Relaxed structures from a DFT study of interstitial O in a stack of amorphous Al2O3 between W(110) electrodes with 6.2 more O per nm²

They can include metastable forms and reference structures, such as a clean host or a free molecule. Learned potentials proposed many of the starting structures, and made any amorphous part.

A periodic cell (Al66O114W80), relaxed in r2SCAN:
260
Lattice="10.3903 0 0 -0.9665 10.9352 0 0.2203 -0.4904 27.9733" pbc="T T T"
W 0.672 0.247 0.018
W 0.192 5.737 0.007
W 5.212 6.949 0.034
W 5.057 9.592 0.014
W 2.447 10.266 0.01
W 3.147 2.233 0.109
W 0.521 2.849 0.086
W 5.677 4.159 0.081
W 2.673 7.631 0.076
W 4.613 0.476 2.206
W 1.967 1.168 2.24
W 9.658 1.877 2.188
W 7.039 2.518 2.222
W 4.348 3.226 2.229
W 1.687 3.936 2.19
W 9.418 4.613 2.176
W 6.778 5.254 2.19
W 1.45 6.664 2.2
W 9.211 7.332 2.185
W 6.545 7.987 2.155
W 1.226 9.386 2.183
W 8.963 10.058 2.155
W 6.282 10.712 2.17
W 4.111 5.95 2.255
W 3.878 8.682 2.262
W 0.72 0.149 4.436
W 8.465 0.825 4.443
W 0.481 2.887 4.448
W 8.204 3.571 4.448
W 0.226 5.618 4.431
W 7.97 6.296 4.425
W -0.013 8.363 4.43
W 7.728 9.031 4.412
W 5.069 9.711 4.442
W 5.793 1.512 4.462
W 3.142 2.186 4.46
W 5.571 4.239 4.47
W 2.9 4.93 4.457
W 5.325 6.962 4.464
W 2.641 7.674 4.461
W 2.405 10.4 4.479
W 9.175 7.335 6.631
W 6.497 7.999 6.642
W 6.268 10.763 6.643
W 4.589 0.496 6.739
W 1.926 1.164 6.75
W 9.648 1.873 6.688
W 7.023 2.548 6.699
W 4.336 3.216 6.704
W 1.658 3.905 6.667
W 9.414 4.605 6.693
W 4.09 5.961 6.701
W 1.437 6.635 6.656
W 3.836 8.698 6.7
W 1.206 9.401 6.722
W 8.925 10.094 6.681
W 6.764 5.263 6.761
W 3.113 2.215 8.85
W 2.825 4.879 8.845
W -0.108 8.321 8.769
W 7.759 9.09 8.754
W 5.218 9.718 8.795
W 8.407 0.976 8.909
W 5.704 1.531 8.929
W 5.568 4.146 8.912
W 0.114 5.721 8.87
W 7.939 6.447 8.908
W 5.265 7.094 8.917
W 2.556 7.693 8.912
W 0.683 0.21 9.036
W 0.454 2.844 8.983
W 8.197 3.662 9.02
W 2.354 10.31 9.114
O 1.778 6.114 10.057
O 6.724 0.388 10.248
O 2.066 3.445 10.247
O 4.402 5.254 10.153
O 9.23 9.473 10.201
O 10.031 4.185 10.302
O 4.147 1.154 10.415
O 9.959 1.37 10.429
O 6.693 6.65 10.41
O 1.949 -0.176 10.547
O 7.031 3.862 10.552
O 2.627 8.895 10.806
Al 4.301 8.313 11.067
Al 1.003 4.265 11.675
Al 4.199 5.25 11.93
Al 1.147 9.597 11.921
Al 8.725 9.597 11.938
Al 6.848 -0.053 11.951
O 8.556 -0.041 12.171
Al 3.976 1.107 12.237
O 4.852 6.895 12.187
Al 6.746 6.892 12.246
O 8.171 7.992 12.168
O 5.288 9.253 12.203
Al 9.712 1.49 12.388
O 5.306 4.043 12.437
O 2.523 5.232 12.353
O 0.632 7.948 12.363
Al 7.133 3.932 12.5
O 0.715 2.706 12.558
O 0.162 5.531 12.577
O 7.855 5.558 12.609
O 8.243 2.528 12.778
Al 9.313 6.716 12.796
O -0.354 10.358 12.819
O 5.656 0.845 12.893
O 2.328 10.521 12.894
O 3.369 2.508 13.102
Al 1.614 6.625 13.051
Al 4.946 8.262 13.744
O 3.184 8.08 13.77
Al 1.802 2.545 13.968
Al 4.785 3.476 14.133
O 6.39 7.29 14.092
O 9.775 1.129 14.24
O 6.64 3.757 14.351
Al 2.398 9.517 14.409
O 9.192 7.307 14.502
Al 8.324 2.113 14.575
Al 5.616 0.405 14.66
Al 0.649 -0.12 14.788
O 3.885 4.798 14.799
O 1.366 6.479 14.8
O 5.371 9.651 14.818
O 1.975 1.093 14.957
O 0.786 9.228 14.965
O 4.718 1.991 15.211
O 1.365 3.724 15.233
Al 7.644 7.308 15.343
O 7.058 1.166 15.412
Al 0.234 7.636 15.517
O 3.22 10.56 15.527
O 8.801 3.468 15.613
Al 2.393 5.197 15.564
Al 7.305 4.402 15.857
Al 3.326 1.062 16.191
Al -0.007 3.518 16.423
O 7.802 5.957 16.434
O 7.37 8.685 16.432
Al 5.724 9.289 16.543
O 9.557 10.477 16.461
Al 6.075 1.964 16.735
O 6.019 3.732 16.862
O 2.477 6.095 17.062
O -0.573 7.742 17.124
O 4.534 8.221 17.178
O 0.145 4.999 17.322
Al 8.77 9.22 17.421
O 4.603 1.465 17.549
O -0.033 2.216 17.47
O 2.288 0.655 17.637
O 3.057 3.826 17.919
Al 0.455 0.676 17.951
O 7.319 1.814 17.972
Al 9.292 6.136 18.012
Al 3.693 6.907 17.994
O 5.513 10.304 17.994
Al 4.753 4.116 18.072
O 5.23 5.841 18.248
Al 1.772 5.05 18.481
O 8.32 10.533 18.544
O 2.541 8.395 18.55
Al 4.04 9.399 18.675
Al 3.491 1.119 18.824
O 8.081 4.724 18.78
Al 7.73 0.351 18.916
Al 6.73 5.88 19.145
O 7.977 7.201 19.114
Al 7.584 3.075 19.163
O 0.301 6.401 19.318
O 5.761 3.481 19.53
O 3.032 6.092 19.545
Al 1.102 8.025 19.497
O 4.218 -0.222 19.741
O -0.02 9.291 19.747
O 0.896 1.065 19.808
O 1.055 4.099 19.891
O 4.746 8.323 19.987
O 8.38 1.84 20.131
O 3.338 2.299 20.114
Al 1.589 2.546 20.408
O 7.243 -0.297 20.62
Al -0.037 5.253 20.834
Al 3.467 7.256 20.757
Al 0.917 -0.349 20.872
Al 7.989 7.239 20.929
Al 4.799 3.05 20.982
O 6.577 6.076 20.953
O 1.895 7.997 21.16
Al 5.622 9.153 21.291
Al 4.048 0.028 21.505
Al 8.411 0.749 21.484
O 9.18 4.163 21.523
O 9.551 6.841 21.575
O 3.993 4.447 21.788
O 9.855 -0.223 21.93
O 7.24 8.538 21.91
O 2.295 0.136 21.993
O 4.924 1.535 21.962
O 1.223 5.593 22.105
O 1.668 2.732 22.199
O 6.271 3.728 22.214
O 4.11 9.649 22.204
Al 5.448 5.514 22.304
O 4.352 7.053 22.294
Al 0.778 7.34 22.395
Al 8.013 3.512 22.525
Al 2.365 4.349 22.451
O 7.72 1.732 22.769
Al 8.529 9.196 23.133
O -0.071 8.691 23.222
Al 6.006 2.009 23.294
Al 1.564 1.307 23.395
Al 3.668 8.384 23.493
O 2.156 7.289 23.852
O 5.992 5.832 24.014
O 2.649 4.502 24.209
O 7.623 10.413 24.222
O 5.775 0.512 24.317
O 3.133 1.626 24.281
O 0.058 2.143 24.263
O 8.084 3.839 24.307
O 8.145 7.784 24.334
O 5.312 8.629 24.399
O 2.592 9.664 24.411
O 0.98 -0.071 24.513
O 5.362 3.15 24.593
O -0.037 5.343 24.693
Al 0.832 9.252 24.742
Al 4.12 0.3 24.906
Al 3.619 3.215 24.941
Al 9.753 3.63 24.924
Al 1.69 5.907 24.86
Al 6.512 7.322 24.875
Al 5.98 10.255 24.851
Al 9.79 0.58 25.112
Al 6.545 4.494 25.159
Al 9.222 6.687 25.279
O 0.261 7.703 25.638
O 7.726 5.822 25.879
O 8.679 1.555 26.217
O 2.864 3.041 26.52
O 5.216 4.894 26.521
O 6.887 -0.369 26.632
O 2.166 5.747 26.587
O 6.356 7.889 26.648
O 8.793 10.175 26.601
O 4.27 0.494 26.668
O 10.167 3.604 26.699
O 1.09 9.668 26.669
W 0.209 7.866 27.697
W 8.345 2.917 27.848
W 8.628 0.336 27.893
W 3.204 4.46 27.929
W 8.237 5.767 27.898
W 5.94 1.001 27.964
W 8.094 8.415 27.961

A periodic cell (Al66O114W80), relaxed in r2SCAN:
260
Lattice="10.3903 0 0 -0.9665 10.9352 0 0.2203 -0.4904 27.9733" pbc="T T T"
W 0.676 0.256 0.014
W 0.193 5.741 0.013
W 5.218 6.961 0.047
W 5.064 9.606 0.018
W 2.448 10.267 0.008
W 3.164 2.231 0.133
W 0.551 2.857 0.064
W 5.678 4.159 0.098
W 2.682 7.643 0.084
W 4.623 0.476 2.209
W 1.974 1.169 2.236
W 9.669 1.877 2.188
W 7.05 2.518 2.224
W 4.357 3.227 2.239
W 1.694 3.935 2.189
W 9.43 4.609 2.17
W 6.786 5.256 2.196
W 1.458 6.663 2.2
W 9.218 7.334 2.182
W 6.554 7.993 2.155
W 1.233 9.387 2.183
W 8.972 10.062 2.15
W 6.291 10.714 2.168
W 4.121 5.952 2.259
W 3.886 8.686 2.262
W 0.729 0.145 4.435
W 8.477 0.824 4.436
W 0.491 2.882 4.445
W 8.215 3.569 4.446
W 0.236 5.614 4.426
W 7.982 6.293 4.418
W -0.004 8.361 4.424
W 7.738 9.03 4.406
W 5.079 9.71 4.439
W 5.803 1.509 4.461
W 3.15 2.181 4.46
W 5.58 4.236 4.47
W 2.909 4.927 4.454
W 5.333 6.962 4.46
W 2.651 7.671 4.458
W 2.413 10.398 4.475
W 1.446 6.625 6.645
W 9.187 7.325 6.62
W 6.508 7.995 6.631
W 6.278 10.759 6.636
W 4.598 0.489 6.733
W 1.936 1.157 6.746
W 9.661 1.869 6.689
W 7.037 2.542 6.693
W 4.343 3.209 6.699
W 1.666 3.895 6.664
W 9.427 4.598 6.686
W 6.777 5.257 6.747
W 4.098 5.957 6.692
W 3.843 8.696 6.693
W 1.217 9.393 6.712
W 8.937 10.091 6.67
W -0.096 8.306 8.746
W 7.767 9.083 8.739
W 2.822 4.862 8.835
W 5.235 9.713 8.784
W 8.421 0.96 8.896
W 5.707 1.522 8.917
W 3.121 2.196 8.853
W 5.576 4.133 8.89
W 0.131 5.701 8.877
W 7.959 6.431 8.881
W 5.278 7.088 8.883
W 2.551 7.668 8.9
W 0.706 0.194 9.029
W 0.474 2.844 8.995
W 8.215 3.664 9.001
W 2.358 10.296 9.111
O 4.407 5.237 10.12
O 1.797 6.091 10.069
O 6.746 0.413 10.232
O 9.248 9.457 10.164
O 2.094 3.447 10.251
O 10.06 4.191 10.324
O 4.151 1.103 10.412
O 9.966 1.335 10.395
O 6.694 6.609 10.367
O 7.014 3.832 10.518
O 0.992 10.719 10.556
O 2.593 8.852 10.771
Al 4.281 8.325 11.006
Al 1.023 4.262 11.726
Al 6.843 -0.001 11.946
Al 4.198 5.28 11.883
Al 1.159 9.517 11.933
Al 8.738 9.535 11.903
O 8.551 -0.13 12.115
O 4.824 6.932 12.1
O 8.271 7.899 12.068
O 5.137 9.359 12.14
Al 3.955 1.012 12.241
Al 6.768 6.885 12.172
Al 9.722 1.431 12.335
Al 7.156 3.874 12.423
O 5.319 4.113 12.446
O 0.679 7.873 12.445
O 0.733 2.639 12.488
O 2.568 5.22 12.452
O 8.257 2.442 12.638
O 7.83 5.52 12.627
O 0.199 5.474 12.71
Al 9.34 6.66 12.839
O -0.345 10.283 12.788
O 5.65 0.88 12.916
O 2.325 10.432 12.929
O 3.389 2.469 13.054
Al 1.671 6.604 13.242
Al 4.876 8.377 13.658
O 6.406 7.56 13.828
O 3.147 8.021 13.814
Al 1.79 2.49 13.909
Al 4.84 3.305 14.027
O 9.737 1.048 14.155
O 6.733 3.478 14.228
Al 8.307 2.08 14.512
Al 2.276 9.413 14.504
O 9.098 7.201 14.558
Al 0.636 -0.177 14.734
Al 5.59 0.404 14.703
O 5.348 9.683 14.814
O 1.978 1.027 14.87
O 4.146 4.558 15.048
O 1.46 6.418 15.013
O 0.651 9.089 15.048
O 1.412 3.726 15.071
O 4.691 1.928 15.186
Al 7.479 7.418 15.184
O 8.949 3.467 15.441
O 7.058 1.142 15.491
Al 7.468 4.353 15.609
O 3.162 10.493 15.555
Al 2.492 5.071 15.75
Al 0.07 7.289 15.74
O 6.802 5.958 15.827
Al 3.315 1.043 16.13
O 10.491 -0.215 16.427
O 7.402 8.762 16.363
Al 0.102 3.862 16.454
Al 5.194 5.273 16.518
Al 5.78 9.451 16.551
O 6.204 3.789 16.744
O 9.797 5.603 16.659
O 3.604 6.103 16.686
Al 6.101 2.045 16.821
O 4.616 8.41 17.25
O 1.705 4.55 17.314
O -0.586 7.966 17.325
Al 8.79 9.418 17.331
O 4.603 1.442 17.508
O 2.223 0.912 17.58
O 10.232 2.551 17.584
Al 0.384 0.953 17.884
O 7.335 1.882 18.06
Al 3.994 6.998 18.092
O 5.574 10.412 18.052
O 5.51 5.974 18.213
Al 9.264 6.341 18.196
O 9.34 -0.283 18.536
O 2.588 8.358 18.536
Al 4.064 9.496 18.659
Al 3.478 1.206 18.777
O 8.356 4.758 18.837
Al 1.759 5.205 18.881
Al 7.779 0.418 18.975
Al 7.871 3.096 19.191
O 0.426 6.404 19.25
O 7.952 7.119 19.209
Al 6.733 5.5 19.354
O 3.186 6.063 19.508
Al 1.12 8.118 19.465
O 4.149 -0.158 19.719
O 0.996 1.129 19.801
O 6.215 3.705 19.781
O 3.397 2.57 19.904
O -0.018 9.295 19.875
O 4.737 8.364 19.982
O 1.038 4.119 20.052
O 8.561 1.795 20.155
Al 1.679 2.571 20.47
O 7.252 -0.256 20.663
Al 3.509 7.275 20.772
Al 0.921 -0.276 20.88
Al 4.903 3.192 20.882
Al -0.106 5.202 21.008
Al 7.963 7.239 20.962
O 6.6 6.069 21.101
O 1.916 7.944 21.118
Al 5.639 9.178 21.299
Al 4.065 0.076 21.499
Al 8.425 0.774 21.542
O 9.154 4.088 21.637
O 9.566 6.81 21.553
O 4.006 4.528 21.765
O 4.885 1.636 21.876
O 7.263 8.573 21.928
O 9.885 -0.173 21.969
O 2.318 0.194 21.993
O 1.763 2.754 22.238
O 1.221 5.592 22.166
O 4.107 9.688 22.189
O 4.384 7.111 22.309
O 6.22 3.778 22.399
Al 5.446 5.547 22.402
Al 0.802 7.359 22.388
Al 2.416 4.386 22.517
Al 7.95 3.514 22.632
O 7.647 1.748 22.777
O -0.059 8.691 23.218
Al 8.548 9.228 23.151
Al 5.918 2.066 23.289
Al 1.574 1.32 23.42
Al 3.685 8.426 23.503
O 2.185 7.316 23.824
O 5.951 5.869 24.106
O 7.625 10.448 24.22
O 5.743 0.537 24.286
O 3.124 1.647 24.32
O 0.066 2.154 24.264
O 2.656 4.553 24.266
O 8.068 3.83 24.392
O 8.169 7.811 24.364
O 5.329 8.675 24.397
O 2.597 9.686 24.415
O 0.984 -0.073 24.512
O 5.316 3.149 24.676
O -0.052 5.348 24.701
Al 0.848 9.249 24.748
Al 5.977 10.311 24.839
Al 4.113 0.32 24.926
Al 9.759 3.64 24.94
Al 1.651 5.993 24.899
Al 6.524 7.363 24.902
Al 3.579 3.237 25.013
Al 9.803 0.591 25.127
Al 6.519 4.5 25.219
Al 9.233 6.704 25.332
O 0.361 7.643 25.617
O 7.715 5.842 25.901
O 8.69 1.569 26.223
O 6.888 -0.349 26.625
O 2.768 3.026 26.57
O 5.163 4.892 26.565
O 2.177 5.756 26.611
O 8.796 10.185 26.594
O 4.278 0.499 26.679
O 10.178 3.613 26.704
O 6.358 7.911 26.659
O 1.077 9.669 26.662
W 0.229 7.868 27.721
W 8.638 0.347 27.893
W 8.357 2.928 27.853
W 3.216 4.476 27.948
W 8.235 5.773 27.904
W 5.953 1.008 27.97
W 8.11 8.428 27.95

A periodic cell (Al66O113W80), relaxed in r2SCAN:
259
Lattice="10.3903 0 0 -0.9665 10.9352 0 0.2203 -0.4904 27.9733" pbc="T T T"
W 0.655 0.267 0.005
W 0.175 5.733 0.011
W 5.212 6.963 0.044
W 5.051 9.611 0.017
W 3.158 2.236 0.133
W 0.538 2.862 0.069
W 5.673 4.173 0.089
W 2.671 7.652 0.081
W 8.964 10.076 2.146
W 4.618 0.488 2.209
W 1.971 1.178 2.238
W 9.665 1.89 2.189
W 7.049 2.536 2.22
W 4.353 3.24 2.242
W 1.695 3.946 2.196
W 9.428 4.626 2.174
W 6.784 5.269 2.198
W 1.458 6.671 2.202
W 9.215 7.348 2.179
W 6.551 8.009 2.155
W 1.228 9.397 2.184
W 6.288 10.728 2.162
W 4.119 5.965 2.26
W 3.882 8.698 2.262
W 0.733 0.162 4.439
W 8.48 0.842 4.437
W 0.243 5.634 4.436
W 7.987 6.313 4.424
W 0 8.378 4.43
W 7.741 9.049 4.409
W 5.083 9.728 4.443
W 5.808 1.526 4.462
W 3.154 2.199 4.466
W 0.494 2.901 4.451
W 8.22 3.589 4.451
W 5.584 4.257 4.474
W 2.912 4.945 4.464
W 5.336 6.982 4.464
W 2.656 7.687 4.47
W 2.417 10.414 4.484
W 9.198 7.352 6.633
W 6.521 8.021 6.638
W 6.293 10.782 6.637
W 4.61 0.512 6.741
W 9.672 1.895 6.698
W 7.047 2.565 6.692
W 4.352 3.233 6.705
W 1.674 3.923 6.675
W 9.435 4.626 6.701
W 4.11 5.98 6.713
W 1.455 6.651 6.671
W 3.851 8.712 6.711
W 1.229 9.418 6.727
W 8.951 10.113 6.679
W 1.947 1.182 6.759
W 6.784 5.283 6.752
W -0.076 8.337 8.774
W 7.789 9.112 8.754
W 5.253 9.751 8.79
W 8.443 0.991 8.904
W 5.734 1.562 8.916
W 3.138 2.232 8.853
W 5.6 4.168 8.893
W 2.822 4.891 8.852
W 0.134 5.732 8.909
W 7.973 6.458 8.895
W 5.318 7.122 8.902
W 2.561 7.691 8.938
W 0.717 0.231 9.046
W 0.478 2.877 9.012
W 8.217 3.691 9.011
W 2.382 10.312 9.12
O 4.432 5.259 10.144
O 6.773 0.458 10.249
O 1.798 6.061 10.168
O 9.273 9.49 10.22
O 2.125 3.47 10.297
O 4.191 1.182 10.435
O 10.074 4.222 10.366
O 6.738 6.644 10.431
O 10.001 1.387 10.455
O 1.992 -0.146 10.58
O 7.043 3.861 10.58
O 2.655 8.895 10.848
Al 4.372 8.397 10.99
Al 1.074 4.352 11.656
Al 6.892 -0.004 11.925
Al 4.264 5.345 11.876
Al 1.207 9.601 11.91
Al 8.758 9.636 11.928
O 8.592 -0.013 12.208
Al 4.031 1.107 12.223
Al 6.834 6.894 12.219
O 4.912 6.979 12.179
O 8.233 8.025 12.22
O 5.281 9.331 12.213
Al 9.756 1.548 12.331
Al 7.221 3.972 12.427
O 0.775 2.76 12.543
O 5.369 4.202 12.527
O 0.7 7.969 12.468
O 2.689 5.275 12.604
O 7.967 5.582 12.64
O 8.3 2.555 12.745
O 0.312 5.569 12.718
Al 9.437 6.77 12.787
O 5.715 0.897 12.916
O -0.305 10.339 12.851
O 2.384 10.533 12.927
O 3.46 2.538 13.133
Al 1.755 6.715 13.161
Al 4.982 8.262 13.667
O 3.204 8.046 13.808
Al 1.84 2.509 13.91
Al 4.899 3.406 14.083
O 6.409 7.266 14.094
O 9.841 1.179 14.206
O 6.752 3.685 14.33
Al 2.45 9.525 14.423
Al 8.351 2.112 14.526
O 9.264 7.331 14.522
Al 0.674 -0.111 14.726
Al 5.695 0.395 14.666
O 5.379 9.618 14.812
O 2.022 1.085 14.927
O 1.507 6.549 15.009
O 0.849 9.258 15.03
O 4.784 1.976 15.21
O 1.466 3.677 15.238
O 4.103 4.663 15.219
Al 7.684 7.319 15.297
O 7.111 1.177 15.452
Al 2.378 5.139 15.541
O 8.925 3.44 15.584
Al 0.247 7.7 15.569
O 3.284 10.55 15.569
Al 7.469 4.373 15.787
Al 3.345 1.029 16.16
Al 0.064 3.543 16.427
O 7.878 5.946 16.374
O 7.328 8.65 16.427
O 9.528 10.526 16.403
Al 5.656 9.203 16.53
Al 6.063 1.994 16.771
O 6.14 3.774 16.793
Al 4.688 4.712 16.936
O 9.776 7.78 17.149
O 4.444 8.112 17.126
O 0.241 5.115 17.238
O 2.904 5.329 17.267
Al 8.732 9.268 17.336
O 4.488 1.669 17.526
O 0.112 2.289 17.525
O 2.29 0.615 17.593
Al 0.456 0.676 17.94
O 7.236 1.768 18.048
Al 9.128 6.132 17.965
O 5.401 10.246 17.963
O 5.26 5.812 18.176
Al 3.771 6.881 18.199
O 2.425 8.276 18.431
O 8.275 10.529 18.48
O 8.22 4.586 18.646
Al 1.492 5.269 18.631
Al 3.907 9.382 18.631
Al 3.438 1.149 18.809
Al 7.669 0.272 18.934
O 7.873 6.962 19.121
Al 7.738 2.986 19.238
Al 6.661 5.428 19.272
O 0.24 6.429 19.301
Al 1.01 8.07 19.488
O 2.935 6.047 19.581
O 4.12 -0.225 19.698
O 6.094 3.645 19.721
O -0.064 9.356 19.701
O 0.97 1.074 19.779
O 0.94 4.085 19.826
O 3.33 2.538 19.891
O 4.571 8.231 19.908
O 8.467 1.65 20.105
Al 1.593 2.583 20.396
O 6.183 10.528 20.602
Al 3.358 7.189 20.849
Al 0.883 -0.327 20.878
Al 4.832 3.163 20.91
Al -0.167 5.217 20.875
Al 7.891 7.156 20.904
O 6.5 6.01 21.002
O 1.801 7.976 21.119
Al 5.524 9.012 21.284
O 9.001 4.091 21.39
Al 4.016 0.029 21.5
Al 8.323 0.641 21.51
O 9.479 6.795 21.555
O 3.944 4.52 21.763
O 9.806 -0.281 21.897
O 4.839 1.592 21.853
O 7.183 8.476 21.883
O 2.27 0.163 21.966
O 1.159 5.551 22.047
O 1.679 2.753 22.163
O 4.03 9.622 22.155
O 6.178 3.736 22.325
O 4.396 7.124 22.274
Al 5.413 5.511 22.385
Al 0.724 7.309 22.41
Al 2.343 4.37 22.518
Al 7.929 3.488 22.553
O 7.604 1.714 22.701
Al 8.487 9.157 23.137
O -0.1 8.675 23.211
Al 5.888 2.031 23.274
Al 1.529 1.33 23.407
Al 3.644 8.406 23.529
O 2.173 7.243 23.741
O 5.93 5.836 24.066
O 5.702 0.495 24.249
O 0.02 2.155 24.209
O 7.577 10.426 24.171
O 3.093 1.646 24.28
O 8.049 3.824 24.304
O 2.587 4.535 24.252
O 8.146 7.792 24.361
O 5.296 8.636 24.383
O 2.55 9.663 24.402
O 0.942 -0.069 24.469
O 5.29 3.135 24.629
O -0.095 5.341 24.67
Al 0.792 9.258 24.764
Al 5.941 10.274 24.839
Al 4.069 0.308 24.92
Al 9.718 3.627 24.939
Al 1.591 6.021 24.935
Al 6.513 7.31 24.921
Al 3.553 3.241 25.001
Al 9.757 0.577 25.107
Al 6.506 4.472 25.218
Al 9.218 6.708 25.388
O 0.412 7.6 25.58
O 7.659 5.844 25.869
O 8.666 1.583 26.182
O 5.131 4.886 26.542
O 6.868 -0.343 26.61
O 2.77 3.024 26.559
O 2.176 5.75 26.61
O 6.338 7.926 26.647
O 1.039 9.687 26.637
O 8.773 10.201 26.56
O 4.259 0.505 26.66
O 10.189 3.605 26.683
W 8.35 2.941 27.844
W 0.234 7.867 27.755
W 8.63 0.365 27.878
W 3.212 4.478 27.944
W 8.209 5.783 27.908
W 8.106 8.439 27.93
W 5.942 1.018 27.965
W 2.648 9.78 27.969
